Relaxed structures: Sn3Sc on amorphous Al2O3

The learned potential PET-MAD made the oxide and the electrode by melting and quenching. DFT then relaxed the atoms toward forces of 0.1 eV/Å.

A periodic stack of oxide and electrode (Al58O87Sc12Sn34), relaxed in r2SCAN:
191
Lattice="10.5 0 0 0 10.5 0 0 0 28.1352" pbc="T T T"
O 8.787 2.377 0.177
O 0.688 6.699 0.341
O 6.295 6.702 0.423
O 8.706 8.327 0.392
Al 1.452 3.019 0.453
O 8.922 5.805 0.525
Al 8.321 10.141 0.508
O 4.244 10.214 0.492
O 3.249 2.553 0.677
Al 4.581 1.344 0.778
O 0.045 3.969 1.117
Al 5.005 5.745 1.134
O 1.676 9.451 1.068
Al 7.322 7.767 1.332
O 0.847 1.491 1.43
O 3.394 6.36 1.446
O 6.849 9.398 1.549
Al 10.344 5.641 1.706
Al 9.111 2.322 1.944
O 8.49 0.625 2.016
O 5.754 1.442 2.087
O 7.763 3.461 2.481
O 5.698 5.02 2.531
Al 6.838 0.104 2.826
Al 1.938 9.501 2.787
O 1.051 6.209 2.901
O 7.296 7.034 2.94
Al 7.588 5.17 3.101
Al 2.733 6.502 3.055
Al 0.92 1.299 3.221
Al 6.378 2.626 3.247
O 9.325 5.539 3.302
O 2.631 0.518 3.41
O 10.131 2.509 3.415
O 0.347 10.044 3.478
O 2.689 8.158 3.7
O 3.275 5.192 4.061
O 5.997 9.454 4.104
O 7.14 1.311 4.199
O 5.026 3.145 4.239
Al 5.09 4.947 4.227
Al 6.527 7.763 4.344
Al 0.069 6.151 4.402
O 6.964 4.733 4.72
O 5.221 6.665 4.835
O 1.349 1.957 5.043
Al 10.486 3.073 5.067
Al 0.049 9.489 5.124
Al 2.577 0.745 5.199
O 0.396 7.715 5.187
O 0.759 4.72 5.295
Al 2.405 8.209 5.555
Al 2.542 4.923 5.701
Al 5.28 10.05 5.677
O 4.216 0.996 5.787
O 7.546 7.852 5.767
O 1.695 9.823 5.816
O 9.165 10.283 5.844
Al 7.773 1.335 5.865
Al 4.859 2.676 5.948
O 8.952 2.771 5.867
O 4.139 8.757 6.082
Al 7.67 4.012 6.205
O 2.823 6.612 6.279
O 3.749 3.921 6.399
O 6.537 2.658 6.517
Al 4.582 7.066 6.493
O 6.745 10.453 6.578
Al 8.041 9.271 6.764
O 8.264 5.287 7.137
Al 7.469 6.775 7.317
O 5.774 6.716 7.626
O 8.412 8.14 8.051
Sn 0.567 3.193 9.05
Sn 8.776 0.939 9.563
Sc 9.479 8.466 9.724
Sn 4.74 9.534 9.668
Sn 2.093 7.909 9.84
Sn 10.259 5.687 10.389
Sn 0.973 0.489 10.778
Sn 3.91 1.286 11.201
Sn 6.815 8.084 11.2
Sn 2.314 3.918 11.251
Sn 4.29 6.085 11.358
Sn 6.874 1.68 11.498
Sc 9.671 3.218 11.9
Sn 6.848 4.639 11.851
Sn 0.828 8.344 12.394
Sc 8.921 10.248 12.64
Sc 3.841 8.8 12.665
Sc 8.916 6.542 12.881
Sn 0.898 4.998 13.832
Sn 0.664 1.703 14.002
Sn 6.602 8.367 14.115
Sn 3.477 0.875 14.286
Sn 4.845 3.754 14.331
Sn 3.644 6.451 14.46
Sn 6.831 0.866 14.61
Sn 8.068 4.167 14.647
Sc 1.032 7.92 15.173
Sn 9.623 10.252 15.535
Sn 8.697 6.99 15.784
Sc 4.371 9.116 16.053
Sn 1.112 3.644 16.543
Sc 8.742 2.269 16.77
Sn 3.622 2.025 17.125
Sn 6.002 3.744 17.268
Sn 4.539 6.204 17.455
Sn 6.312 0.298 17.583
Sc 0.899 0.672 17.716
Sn 6.777 7.868 17.947
Sn 2.018 8.506 17.923
Sn 9.471 4.917 18.099
Sc 1.94 5.687 18.642
Sc 9.699 7.869 18.641
Sn 3.704 10.466 19.261
Sn 8.758 0.205 19.357
Sc 7.303 2.731 19.674
Sn 0.079 2.619 19.753
O 2.161 5.865 20.661
O 9.793 7.478 20.75
O 5.962 1.892 20.943
O 7.73 4.206 21.154
O 4.962 4.44 21.17
Al 0.727 6.662 21.443
O 6.853 6.989 21.481
Al 6.452 5.316 21.579
Al 6.819 0.468 21.707
Al 3.519 5.312 21.692
Al 9.384 3.894 21.847
Al 8.443 7.867 21.813
O 7.449 9.313 21.979
O 0.073 5.211 22.295
Al 5.808 2.972 22.375
Al 5.872 8.319 22.366
O 5.15 9.976 22.437
O 4.118 6.846 22.479
O 1.327 7.666 22.78
O 2.726 4.368 23.024
O 7.121 1.661 23.051
O 6.178 4.665 23.288
O 4.567 2.248 23.439
O 9.201 3.447 23.505
O 9.02 7.493 23.475
Al 4.372 0.432 23.653
Al 1.034 4.718 23.736
Al 2.809 7.102 23.758
O 6.323 7.661 23.931
O 2.689 0.824 24.135
Al 2.928 2.808 24.117
Al 8.218 2.281 24.277
Al 5.723 6.024 24.324
Al 0.117 7.577 24.338
O 1.244 3.172 24.565
O 1.337 6.222 24.669
O 3.133 8.655 24.694
Al 7.903 7.595 24.94
O 0.343 9.361 24.856
O 4.125 6.311 25.013
Al 1.995 9.986 25.073
O 5.263 0.413 25.212
O 9.487 1.372 25.211
O 7.927 9.378 25.398
Al 5.3 2.137 25.603
O 7.015 2.518 25.574
O 3.822 3.11 25.673
O 6.951 6.132 25.669
Al 0.105 2.701 25.823
Al 9.488 10.174 25.762
O 9.508 7.32 25.924
Al 4.146 7.796 25.933
Al 6.408 9.931 26.195
O 9.839 4.126 26.368
O 5.526 8.529 26.548
O 2.081 10.188 26.815
O 1.022 2.022 27.162
Al 6.507 5.529 27.223
O 3.056 7.631 27.316
O 7.211 0.434 27.424
Al 7.224 2.3 27.41
Al 3.792 3.579 27.401
O 5.338 2.234 27.476
O 9.838 10.296 27.51
O 7.309 4.097 27.643
O 2.257 4.507 27.72
O 4.831 4.984 27.675
Al 9.673 7.134 27.658
Al 9.098 4.128 27.912
Al 2.985 9.273 28.032
Al 0.9 0.412 28.07
Al 2.311 6.218 28.08

A periodic stack of oxide and electrode (Al58O87Sc12Sn34), relaxed in r2SCAN:
191
Lattice="10.5 0 0 0 10.5 0 0 0 27.4674" pbc="T T T"
O 9.926 1.123 0.026
O 2.42 1.958 0.303
O 7.162 2.63 0.333
O 6.873 7.709 0.511
O 2.215 9.994 0.557
Al 2.191 8.112 0.727
Al 8.271 1.332 0.866
O 4.111 8.164 0.936
Al 0.32 10.106 0.926
O 5.122 3.79 1.111
Al 6.963 4.327 1.12
O 0.289 3.289 1.263
Al 1.397 4.781 1.32
O 2.238 6.508 1.551
Al 2.44 0.948 1.701
O 0.572 8.436 1.668
O 10.404 5.492 2.095
O 6.563 5.761 2.246
Al 7.239 7.378 2.266
O 0.863 0.633 2.374
O 8.667 0.799 2.443
Al 4.106 3.482 2.51
O 7.992 3.885 2.499
Al 9.737 3.887 2.544
Al 4.503 8.352 2.642
O 2.603 4.376 2.708
Al 0.009 7.132 2.715
O 3.677 1.727 2.795
O 6.209 8.62 3.032
O 8.795 7.423 3.142
Al 2.655 6.09 3.192
Al 10.029 1.015 3.528
O 4.148 6.889 3.618
O 3.614 9.571 3.574
Al 6.879 4.716 3.789
O 10.009 2.802 3.929
O 5.083 4.036 3.89
O 1.24 6.748 4.018
Al 4.182 0.692 4.124
O 5.933 0.6 4.506
Al 6.453 9.392 4.673
O 6.815 6.283 4.789
O 9.271 5.314 4.912
O 10.223 10.462 4.865
O 7.372 3.503 5.024
Al 8.549 6.965 4.978
Al 5.173 6.796 5.136
Al 9.158 3.605 5.309
O 7.881 8.745 5.362
Al 6.638 1.976 5.547
Al 4.319 3.959 5.533
O 5.09 8.534 5.521
Al 3.375 9.117 5.488
O 3.334 0.394 5.669
O 2.756 3.185 5.73
Al 1.011 6.82 5.8
O 9.988 7.691 5.913
Al 9.437 9.432 5.978
O 4.344 5.609 6.075
O 5.079 2.5 6.188
O 2.439 7.847 6.172
O 8.047 1.398 6.26
O 10.173 3.001 6.665
Al 1.374 3.582 6.836
O 1.453 5.382 6.759
Al 3.474 1.765 6.86
Al 9.308 1.5 7.448
O 9.383 10.164 7.592
O 1.994 2.199 7.843
Sc 3.201 6.313 7.779
Sn 5.23 0.485 8.748
Sc 8.012 9.84 9.143
Sn 5.726 7.663 9.179
Sn 4.575 4.181 9.324
Sn 2.896 8.853 9.421
Sc 2.675 1.762 9.685
Sn 8.65 2.368 9.957
Sn 1.722 5.983 10.373
Sn 9.82 7.867 10.564
Sn 0.631 3.379 11.128
Sn 6.704 5.176 11.082
Sn 0.8 10.44 11.069
Sc 6.048 2.268 11.254
Sn 5.055 9.804 11.456
Sn 8.405 0.116 12.022
Sc 7.127 7.815 12.163
Sn 3.51 3.425 12.295
Sn 2.631 8.015 12.421
Sn 9.375 6.16 13.056
Sc 1.665 5.255 13.584
Sn 4.856 6.183 13.61
Sc 0.089 8.944 13.633
Sn 2.061 0.826 13.927
Sn 5.05 1.301 13.904
Sn 10.268 2.751 13.921
Sn 7.098 3.845 13.896
Sn 5.768 8.983 14.732
Sc 8.023 0.749 14.829
Sn 8.506 7.97 15.637
Sc 9.236 4.898 15.916
Sn 1.77 7.101 15.923
Sn 1.725 3.741 16.325
Sn 0.787 10.017 16.315
Sn 5.779 5.589 16.47
Sn 5.92 2.151 16.63
Sn 9.563 1.905 17.121
Sn 3.092 1.158 17.316
Sn 4.598 8.395 17.323
Sn 7.09 9.946 17.467
Sn 10.237 6.95 18.15
Sn 2.692 5.843 18.512
Sn 7.682 4.009 18.571
Sc 2.007 8.779 18.645
Sc 4.856 3.764 18.815
Sc 10.458 4.061 18.798
Al 3.286 0.709 20.121
O 4.686 2.068 20.269
O 7.778 8.618 20.447
O 2.054 9.884 20.392
O 7.528 0.991 20.504
Al 8.878 2.304 20.731
O 10.334 3.477 20.743
O 9.947 0.823 20.841
O 4.78 4.487 20.836
Al 8.585 10.048 21.024
O 4.674 10.228 21.046
Al 5.904 1.056 21.108
O 2.381 1.984 21.137
Al 0.707 10.269 21.426
Al 3.778 3.141 21.453
O 5.532 7.327 21.509
Al 7.39 7.34 21.478
Al 1.206 3.175 21.706
O 7.313 5.506 21.836
O 10.102 8.961 21.779
O 2.411 4.444 21.948
Al 5.522 5.606 21.883
Al 4.673 8.783 22.042
O 8.422 2.76 22.542
O 6.096 1.61 22.762
O 8.223 10.274 22.795
Al 8.229 4.476 22.994
O 7.972 7.635 23.123
O 3.244 8.736 23.133
O 1.149 0.149 23.153
O 4.03 3.06 23.236
O 0.764 2.893 23.397
Al 9.266 8.864 23.363
Al 3.286 4.639 23.456
O 5.616 9.129 23.535
Al 7.779 1.301 23.575
O 4.828 5.541 23.564
O 9.65 5.074 23.892
Al 1.761 9.189 23.95
Al 0.481 1.381 24.229
Al 5.173 2.107 24.242
O 0.278 8.312 24.305
Al 6.915 8.313 24.374
Al 0.559 4.254 24.483
O 7.335 4.559 24.567
Al 4.212 9.585 24.586
O 9.336 1.032 24.733
O 2.12 5.135 24.671
O 4.077 0.85 24.841
O 6.668 1.281 25.079
O 8.301 9.075 25.143
Al 5.712 5.227 25.162
O 6.547 6.94 25.496
O 2.611 9.567 25.453
O 5.149 3.515 25.635
Al 8.81 4.801 25.648
O 1.408 1.581 25.675
O 10.207 3.704 25.963
Al 0.128 7.808 25.993
O 5.333 9.151 26.024
Al 9.04 10.425 26.14
O 9.402 6.553 26.168
Al 2.64 5.766 26.306
O 4.381 6.184 26.33
Al 6.117 0.222 26.401
Al 2.885 0.744 26.358
O 1.71 7.278 26.62
Al 7.801 6.871 26.772
O 10.225 9.274 26.867
Al 5.214 7.667 27.04
Al 0.75 2.586 27.131
O 7.628 5.124 27.119
Al 5.427 2.71 27.206
O 1.969 4.466 27.193
O 7.627 0.044 27.274
O 4.82 1.067 27.257

A periodic stack of oxide and electrode (Al58O87Sc12Sn34), relaxed in r2SCAN:
191
Lattice="10.5 0 0 0 10.5 0 0 0 28.3907" pbc="T T T"
O 0.598 0.079 0.101
O 6.538 0.348 0.373
O 8.758 2.015 0.432
O 6.329 7.692 0.382
Al 7.234 9.181 0.578
Al 7.192 6.201 0.703
Al 10.063 7.415 0.798
Al 10.255 1.276 0.957
Al 2.841 1.721 1.461
Al 4.261 6.315 1.556
Al 2.568 8.966 1.569
O 5.86 5.415 1.679
O 8.711 6.589 1.697
Al 7.659 1.151 1.783
O 1.087 7.837 1.8
O 1.105 2.028 1.904
O 3.625 2.998 2.221
O 7.543 9.761 2.238
O 2.935 0.092 2.29
O 3.937 7.983 2.318
O 6.762 2.505 2.406
O 9.417 0.943 2.526
O 2.933 5.574 2.497
Al 6.269 4.068 2.9
Al 1.651 6.637 3.118
Al 8.867 6.191 3.41
Al 0.238 1.556 3.465
Al 3.268 4.039 3.51
O 0.128 5.762 3.462
O 7.711 4.831 3.786
Al 7.542 9.263 3.909
O 4.923 4.51 4.042
Al 2.976 0.537 4.052
Al 4.236 8.159 4.145
O 8.698 7.819 4.161
O 6.1 8.276 4.315
O 1.214 0.351 4.427
O 2.313 7.721 4.366
O 10.443 2.909 4.516
O 3.355 2.132 4.673
O 2.118 4.717 4.744
O 4.021 9.851 4.815
O 7.743 0.191 4.891
Al 0.319 4.629 4.891
O 4.461 6.939 5.526
O 6.152 2.762 5.644
Al 7.807 4.51 5.606
Al 4.942 5.247 5.638
O 9.331 5.657 5.611
Al 9.22 7.493 5.838
Al 7.399 1.532 5.941
Al 4.462 2.473 5.989
Al 6.158 7.565 5.993
O 6.571 5.699 6.141
Al 1.902 7.773 6.12
O 0.186 8.438 6.064
Al 0.817 10.149 6.082
Al 10.233 2.533 6.344
O 8.522 2.977 6.255
O 3.931 4.116 6.59
Al 2.266 4.739 6.589
O 0.722 3.925 6.683
O 7.803 8.104 6.68
O 2.38 9.421 6.723
Al 4.096 9.959 6.659
O 10.492 0.928 6.822
O 2.018 6.359 7.024
O 4.377 1.137 7.146
O 5.487 8.922 7.059
O 7.111 0.696 7.484
Al 7.122 9.428 7.719
Sc 5.724 1.39 8.836
Sn 5.648 4.355 9.57
Sn 0.448 6.072 10.024
Sn 7.827 6.261 10.18
Sn 7.805 9.468 10.271
Sn 4.081 10.02 10.45
Sn 10.127 0.72 10.716
Sn 1.383 3.089 10.73
Sn 1.327 8.783 10.766
Sn 3.413 5.833 10.858
Sn 7.754 2.738 11.039
Sn 4.357 2.425 11.465
Sn 5.543 7.834 11.52
Sn 9.527 4.878 12.362
Sc 6.556 0.33 12.571
Sc 2.159 0.532 12.647
Sc 5.953 5.058 12.749
Sc 8.677 7.874 12.744
Sn 9.606 0.308 13.715
Sn 1.122 3.26 13.797
Sn 0.987 8.43 13.799
Sn 3.118 5.681 14.01
Sn 6.131 8.287 14.478
Sn 6.792 2.933 14.554
Sn 4.504 0.364 14.803
Sn 8.035 6.048 15.075
Sc 0.417 5.973 15.476
Sn 3.656 3.117 15.605
Sc 1.353 0.785 15.661
Sc 3.189 8.352 15.912
Sc 7.781 0.532 16.021
Sc 5.323 5.604 16.002
Sn 9.663 3.065 16.13
Sn 10.411 8.762 17.042
Sn 2.53 6 17.78
Sn 5.035 0.209 17.868
Sn 2.098 2.552 18.139
Sn 7.708 6.227 18.076
Sn 4.903 3.517 18.279
Sn 4.954 7.729 18.262
Sn 7.699 2.612 18.413
Sn 2.163 9.946 18.428
Sn 10.294 4.68 18.534
Sn 7.876 9.338 18.454
Sc 10.126 1.091 18.796
Sc 5.186 5.71 20.391
O 9.891 0.859 20.896
Al 8.74 9.846 21.033
Al 8.445 2.183 21.198
O 10.397 9.022 21.389
O 7.113 3.416 21.638
O 4.293 4.227 21.638
O 6.766 6.117 21.593
O 3.653 6.769 21.559
O 7.578 0.616 21.721
O 2.724 9.94 21.7
O 4.897 1.409 21.763
O 1.649 1.798 21.806
Al 0.878 10.492 21.795
O 5.407 8.948 21.905
O 9.503 3.372 22.087
Al 3.651 8.465 22.136
Al 3.212 1.084 22.204
Al 5.495 3.067 22.176
Al 6.016 0.096 22.316
O 8.155 8.525 22.291
Al 8.088 4.811 22.41
Al 6.611 7.678 22.408
Al 9.77 7.782 22.435
Al 3.201 5.319 22.494
O 9.499 6.03 22.493
Al 0.687 3.11 22.561
O 1.497 4.774 22.718
O 0.888 10.317 23.618
Al 0.341 5.793 23.692
O 0.538 7.556 23.694
O 3.207 8.209 23.833
O 3.256 1.34 23.947
O 5.509 3.014 23.931
O 5.785 0.144 24.044
O 7.594 4.99 24.072
O 3.875 5.47 24.098
O 6.11 7.449 24.079
O 0.699 2.606 24.249
Al 1.526 8.81 24.583
Al 1.657 1.051 24.749
Al 4.804 1.586 24.833
Al 4.317 7.11 24.868
Al 4.926 4.328 25.026
Al 7.052 6.263 25.087
O 0.221 5.19 25.32
Al 5.986 9.714 25.591
O 2.244 10.07 25.697
O 4.106 3.028 25.882
Al 0.557 3.432 25.859
O 5.565 5.723 25.885
O 8.518 6.824 26.005
O 2.676 7.057 26.114
O 4.874 8.404 26.116
O 7.585 9.44 26.145
O 0.18 8.822 26.181
O 5.197 0.648 26.317
O 1.479 1.904 26.389
Al 8.967 8.513 26.536
O 9.521 3.617 26.737
Al 9.478 5.468 26.762
Al 2.882 2.742 27.048
O 1.919 4.222 27.116
Al 1.347 9.802 27.171
Al 1.976 5.947 27.334
Al 3.73 7.911 27.31
O 6.473 2.865 27.481
Al 5.535 1.472 27.82
Al 8.096 3.287 27.774
O 0.25 6.328 27.893
O 8.07 5.106 28.017
O 2.719 9.056 28.2
O 3.687 1.762 28.288
O 3.464 6.469 28.375
O 8.931 8.553 28.363

A periodic stack of oxide and electrode (Al58O87Sc12Sn34), relaxed in r2SCAN:
191
Lattice="10.5 0 0 0 10.5 0 0 0 27.9489" pbc="T T T"
O 8.675 5.205 0.051
O 8.007 10.217 0.258
O 7.792 2.337 0.435
Al 4.655 4.489 0.561
Al 7.406 6.393 0.68
O 5.066 2.715 0.788
O 5.642 5.888 0.79
O 2.925 4.667 1.033
O 4.351 0.048 1.14
O 3.497 7.84 1.139
O 0.412 5.745 1.349
Al 1.864 6.954 1.301
Al 2.701 9.52 1.309
Al 0.525 1.45 1.386
Al 6.658 2.527 1.716
O 6.754 7.896 1.674
Al 8.274 0.014 1.925
O 1.328 2.87 1.908
O 1.928 0.494 1.991
Al 5.053 7.373 1.978
O 1.23 8.505 2.059
O 9.637 1.082 2.416
O 8.15 6.024 2.352
O 6.754 0.824 2.519
Al 1.866 4.461 2.556
O 8.982 9.056 2.596
Al 5.14 0.09 2.73
O 6.471 3.81 2.823
Al 9.819 5.624 2.764
O 2.294 6.202 2.94
Al 7.945 7.708 2.994
Al 2.495 1.836 3.145
O 4.967 8.903 3.154
O 4.966 6.343 3.496
Al 0.134 8.571 3.497
O 3.022 3.52 3.59
O 4.085 1.097 3.725
O 0.293 4.506 3.705
O 9.673 7.06 3.901
Al 6.161 5.06 3.971
Al 10.097 1.012 4.108
O 1.259 1.484 4.384
Al 3.037 6.672 4.459
O 7.245 7.769 4.661
O 10.186 9.835 4.68
Al 5.581 8.472 4.771
O 8.743 1.666 5.006
O 1.585 7.891 5.004
Al 3.572 3.888 5.229
O 5.21 4.417 5.344
O 7.542 5.2 5.25
O 5.846 10.192 5.289
Al 0.69 4.51 5.442
Al 4.463 1.055 5.532
O 2.414 5.234 5.497
Al 8.64 6.658 5.489
O 4.079 7.808 5.498
Al 7.214 0.816 5.712
O 6.03 2.071 5.923
O 3.002 0.005 6.082
O 3.288 2.395 6.077
O 10.208 5.777 6.133
Al 1.72 1.47 6.156
O 0.515 3.01 6.33
Al 6.664 3.786 6.325
Al 2.805 8.792 6.259
Al 9.651 9.805 6.426
Al 0.575 7.272 6.454
O 9.469 8.058 6.508
Al 9.492 2.021 6.704
O 0.259 0.643 6.878
O 8.273 0.233 6.951
O 8.236 3.199 7.188
O 1.747 8.069 7.493
Sn 5.088 4.052 8.668
Sn 5.09 8.981 8.946
Sc 7.994 3.843 9.065
Sc 1.829 8.048 9.547
Sn 10.45 5.646 9.754
Sn 2.481 0.633 9.899
Sn 7.429 6.732 10.004
Sn 5.456 1.406 10.112
Sn 3.081 5.15 10.455
Sn 9.735 9.215 10.517
Sn 8.53 1.43 10.71
Sn 0.723 2.798 10.726
Sn 4.04 8.023 11.415
Sc 6.86 9.341 11.443
Sn 5.944 4.268 11.478
Sc 8.927 4.733 12.182
Sc 3.443 2.439 12.373
Sn 0.665 6.892 12.411
Sc 1.679 9.792 12.523
Sc 6.695 1.793 13.237
Sn 4.706 10.168 13.331
Sn 7.848 7.146 13.406
Sn 9.185 10.189 13.478
Sc 4.911 6.335 13.62
Sn 2.116 4.723 14.143
Sn 1.073 1.845 14.239
Sn 9.017 3.183 14.53
Sn 4.85 3.471 14.935
Sn 1.229 8.618 15.147
Sc 10.011 6.031 15.218
Sc 6.823 9.202 15.341
Sc 3.303 0.511 15.608
Sn 6.734 5.85 16.007
Sn 7.044 1.577 16.298
Sn 4.133 7.785 16.342
Sn 1.869 5.788 17.078
Sn 9.373 8.341 17.117
Sn 9.65 3.601 17.29
Sn 1.188 1.648 17.355
Sn 3.516 3.38 17.547
Sn 1.779 9.304 18.037
Sn 4.936 10.274 18.009
Sn 6.425 3.631 18.218
Sn 6.199 7.766 18.522
Sn 8.048 10.434 18.491
Sc 8.431 5.859 18.555
O 9.237 5.612 20.403
O 10.452 0.167 20.97
Al 10.047 6.856 21.41
O 1.073 7.798 21.411
Al 8.857 4.289 21.538
Al 1.188 9.613 21.452
O 2.842 10.286 21.454
O 7.678 1.319 21.589
O 10.008 2.945 21.719
Al 9.371 1.185 21.785
O 7.164 4.001 21.835
O 4.789 2.442 21.922
Al 3.405 1.298 22.06
Al 6.531 2.39 22.238
O 0.658 5.481 22.225
O 8.88 7.82 22.185
O 2.415 2.788 22.337
O 6.104 6.834 22.303
Al 0.932 3.679 22.501
Al 1.971 6.733 22.672
O 3.246 5.393 22.755
Al 3.953 3.758 22.924
O 3.421 7.827 22.855
Al 7.355 7.997 22.975
O 8.836 5.159 23.138
Al 7.036 5.435 23.096
Al 4.605 6.531 23.272
O 1.273 9.737 23.289
Al 3.039 9.439 23.445
O 6.835 9.509 23.537
O 3.869 0.504 23.648
O 9.328 0.67 23.573
O 5.486 4.679 23.569
O 6.456 1.759 24.005
Al 7.63 0.387 24.13
O 0.554 3.914 24.199
Al 10.269 5.567 24.165
O 1.037 6.894 24.328
Al 0.224 0.022 24.416
O 7.339 6.845 24.383
O 4.069 3.098 24.635
Al 4.825 1.515 24.719
O 4.728 6.424 25.119
O 2.981 8.829 25.195
O 0.915 1.427 25.322
Al 4.941 4.601 25.373
Al 0.172 3.023 25.647
O 9.599 5.453 25.788
Al 6.343 6.918 25.831
Al 1.421 7.979 25.756
O 7.907 0.123 25.884
O 0.453 9.504 25.861
O 8.961 2.789 26.094
O 6.589 4.89 26.114
O 4.672 0.714 26.321
O 5.634 8.696 26.433
Al 4.06 9.464 26.416
Al 8.246 4.415 26.477
Al 1.312 0.452 26.797
O 3.995 4.286 26.859
O 0.847 4.035 26.991
Al 7.293 9.229 26.953
O 7.577 7.447 27.111
Al 8.567 1.276 27.22
O 1.205 6.982 27.276
O 2.542 1.912 27.5
Al 10.439 5.613 27.458
O 2.556 9.802 27.468
Al 2.439 3.684 27.553
O 10.403 1.036 27.754
Al 4.183 1.381 27.925

A periodic stack of oxide and electrode (Al58O87Sc12Sn34), relaxed in r2SCAN:
191
Lattice="10.5 0 0 0 10.5 0 0 0 27.4069" pbc="T T T"
O 7.887 8.567 0.096
Al 10.229 3.48 0.466
O 2.199 6.06 0.522
O 7.238 5.836 0.71
Al 0.558 6.487 0.714
O 1.525 3.35 1.109
O 4.599 1.843 1.198
O 4.423 4.737 1.17
O 9.41 2.039 1.25
O 6.845 3.337 1.373
O 10.159 5.074 1.376
O 2.74 9.697 1.373
Al 5.225 0.044 1.495
O 7.007 0.359 1.483
Al 10.264 0.488 1.611
Al 7.736 1.902 1.818
Al 7.591 9.154 1.788
Al 3.103 5.656 1.941
O 0.56 7.828 1.924
O 5.804 8.76 1.911
Al 5.179 3.313 1.992
O 1.171 1.168 2.334
O 9.27 9.75 2.414
Al 7.287 6.038 2.481
Al 2.106 8.474 2.46
O 3.384 7.297 2.657
O 8.085 7.611 2.681
Al 1.65 2.993 2.844
Al 2.727 0.474 2.9
Al 9.87 4.852 3.12
Al 5.03 7.778 3.149
O 4.503 0.15 3.167
Al 9.732 8.041 3.213
O 8.145 4.736 3.32
O 2.42 4.753 3.324
O 5.769 6.19 3.354
O 7.751 2.015 3.533
O 2.91 2.095 3.696
O 0.134 3.396 3.727
O 5.602 3.552 3.694
O 10.18 6.357 3.82
O 1.896 9.615 3.823
Al 7.392 3.576 4.462
O 5.116 8.648 4.695
Al 5.102 4.874 4.791
Al 5.191 10.447 4.808
O 10.18 8.478 4.912
O 9.979 0.729 4.973
Al 8.222 1.095 4.965
Al 2.541 5.223 5.151
O 4.01 6.27 5.24
Al 0.671 9.887 5.189
O 6.795 0.257 5.329
Al 10.386 2.481 5.287
Al 3.063 2.296 5.453
O 8.643 2.784 5.636
O 3.718 3.916 5.6
Al 10.272 6.754 5.565
O 6.62 4.716 5.702
O 3.94 0.756 5.887
O 1.435 2.513 5.998
O 1.248 5.955 5.956
Al 4.755 7.611 6.05
O 8.831 6.407 6.394
O 1.499 9.997 6.658
Al 7.321 5.849 6.918
O 5.986 7.047 7.181
O 3.973 8.672 7.184
Al 3.098 10.218 7.165
Sc 5.017 8.012 8.816
Sn 0.252 3.478 8.886
Sn 7.84 5.065 9.512
Sn 3.826 0.347 9.723
Sn 8.374 2.122 10.204
Sn 5.297 2.839 10.188
Sn 4.299 5.635 10.443
Sn 2.26 8.184 10.419
Sn 10.186 6.636 10.521
Sn 9.485 9.634 10.521
Sn 1.145 1.386 10.751
Sn 6.829 7.652 11.07
Sc 6.449 0.085 11.343
Sn 1.697 4.374 11.361
Sc 7.2 4.671 12.337
Sc 3.209 0.346 12.701
Sn 8.603 1.181 13.1
Sn 5.21 2.473 13.183
Sn 2.241 7.844 13.259
Sc 8.621 8.427 13.281
Sn 4.425 5.583 13.409
Sn 10.053 5.693 13.377
Sn 5.301 8.853 13.4
Sc 0.692 2.955 13.963
Sn 0.494 10.211 13.996
Sn 7.153 6.505 14.803
Sn 8.315 3.502 14.97
Sc 6.041 0.482 15.28
Sn 3.011 1.837 15.467
Sc 4.021 7.46 15.699
Sc 0.24 7.574 15.655
Sc 5.426 4.152 15.804
Sn 1.827 5.221 16.298
Sn 8.522 9.82 16.35
Sn 2.312 9.561 16.615
Sn 10.197 1.909 16.971
Sn 7.015 6.178 17.726
Sn 4.828 1.769 17.84
Sn 7.538 3.081 17.79
Sn 5.517 9.308 17.755
Sn 4.111 5.714 18.047
Sn 9.985 5.638 18.098
Sc 2.246 3.166 18.373
Sn 10.072 8.766 18.425
Sn 1.66 0.364 19.032
Sc 2.445 7.949 19.194
O 2.576 3.763 20.276
Al 2.962 5.474 20.594
O 3.848 8.395 20.554
Al 5.515 9.176 20.624
O 7.328 5.002 20.804
Al 8.956 4.413 20.891
O 1.713 6.79 20.906
O 7.121 10.138 20.864
O 6.505 7.675 21.075
O 9.651 8.326 21.1
O 8.393 2.578 21.197
O 0.114 3.632 21.326
Al 7.998 8.65 21.391
Al 6.133 5.97 21.518
Al 7.412 1.189 21.7
O 0.907 1.353 21.709
Al 1.833 3.015 21.677
O 4.373 5.57 21.662
Al 0.188 7.163 21.844
Al 9.853 2.08 22.133
O 9.713 5.707 22.098
Al 3.541 8.489 22.281
O 4.918 9.615 22.399
O 8.877 0.64 22.691
O 6.014 1.475 22.69
O 3.022 1.975 22.688
O 2.057 4.584 22.815
O 2.154 9.412 22.821
Al 1.873 0.641 22.955
Al 0.252 4.621 23.088
O 7.907 8.617 23.18
O 6.464 5.99 23.349
Al 4.599 2.209 23.401
Al 3.606 5.36 23.446
O 3.538 7.223 23.468
O 10.341 2.953 23.626
O 4.84 3.913 23.686
O 0.448 7.477 23.697
Al 8.661 10.029 24.028
Al 5.554 10.239 23.971
Al 6.862 7.543 24.085
Al 6.403 4.472 24.318
O 7.739 3.321 24.386
Al 1.293 8.94 24.382
O 1.038 0.273 24.48
O 7.141 0.108 24.716
O 10.108 5.14 24.718
O 5.499 8.509 24.68
O 4.597 1.071 24.794
Al 9.759 6.833 25.02
O 9.723 9.095 25.104
Al 9.534 3.422 25.152
Al 7.512 1.741 25.255
O 3.554 5.698 25.254
Al 4.025 7.495 25.278
O 7.906 6.974 25.407
O 9.221 1.449 25.465
O 2.626 8.731 25.707
Al 0.385 0.994 25.989
O 6.081 4.774 26.035
O 0.58 2.871 26.295
O 6.498 2.245 26.537
O 3.779 3.236 26.468
Al 4.827 1.682 26.631
O 2.144 0.979 26.734
Al 4.391 5.08 26.694
O 5.065 7.006 26.75
O 10.297 7.254 26.721
O 8.853 3.894 26.78
Al 9.493 8.864 26.841
Al 2.23 2.72 27.042
Al 6.853 7.131 26.958
Al 2.991 9.949 27.032
O 4.687 10.401 27.145
Al 7.191 4.134 27.257
O 10.388 10.301 27.358
